Relaxed surfaces of CaCo3O6 (Cmcm)

Miller indices refer to the conventional cell with roughly a = 8.5 Å, b = 4.9 Å, c = 10.8 Å. A slab's termination, or an adsorbate's site, needn't be the most stable one. Unless it was free, the lattice is the bulk crystal's, which may come from another functional.

A (001) slab (4 Ca, 12 Co and 24 O atoms), relaxed in r2SCAN:
40
Lattice="4.8485 0 0 -0.0049 8.4008 0 0 0 25.8446" pbc="T T F"
Ca 0.796 6.995 7.855
O 1.614 0.006 9.213
O 1.61 5.595 9.229
O 4.009 7 9.206
O 4.049 1.4 9.265
O 1.632 2.804 9.261
O 4.045 4.203 9.259
Co 4.837 0.02 10.23
Co 2.429 1.416 10.182
Co 0.017 2.807 10.162
Co 2.435 4.182 10.188
Co 4.824 5.577 10.237
Co 2.418 7.007 10.246
O 3.232 0.022 11.193
O 0.798 1.408 11.178
O 3.245 2.789 11.163
O 0.818 4.207 11.185
O 3.208 5.594 11.2
O 0.806 6.992 11.194
Ca 4.038 1.406 12.92
Ca 1.608 5.609 12.926
O 0.788 1.391 14.647
O 3.246 0.004 14.661
O 3.234 2.788 14.652
O 0.806 4.22 14.652
O 3.22 5.606 14.667
O 0.818 6.987 14.683
Co 2.403 1.374 15.609
Co 4.846 2.804 15.6
Co 2.411 4.217 15.615
Co 0.003 5.614 15.663
Co 2.439 7.004 15.683
Co 0.009 8.38 15.658
O 1.624 -0.001 16.588
O 4.038 1.392 16.618
O 1.589 2.796 16.64
O 4.037 4.204 16.633
O 1.623 5.597 16.58
O 4.055 7.002 16.585
Ca 3.225 2.793 17.991

A (001) slab (2 Ca, 6 Co and 12 O atoms, net moment 2 μB), relaxed in r2SCAN with the first 7 atoms held:
20
Lattice="4.8485 0 0 -2.4218 4.2004 0 0 0 24.113" pbc="T T F"
Ca 0.809 1.401 11.191
O 1.61 0.012 12.922
O -0.794 1.401 12.922
O 1.611 2.789 12.933
Co 0 0 13.897
Co 2.434 1.395 13.897
Co -0.007 2.805 13.897
O 3.232 0 7.566
O 0.809 1.4 7.569
O -1.615 2.8 7.566
Co 2.43 1.4 8.449
Co -0.001 2.805 8.449
Co 2.424 4.196 8.449
O 1.609 0.013 9.459
O -0.792 1.4 9.459
O 1.61 2.788 9.459
O 3.226 0.011 14.931
O 0.802 1.389 14.918
O -1.602 2.8 14.931
Ca 1.615 2.796 16.307
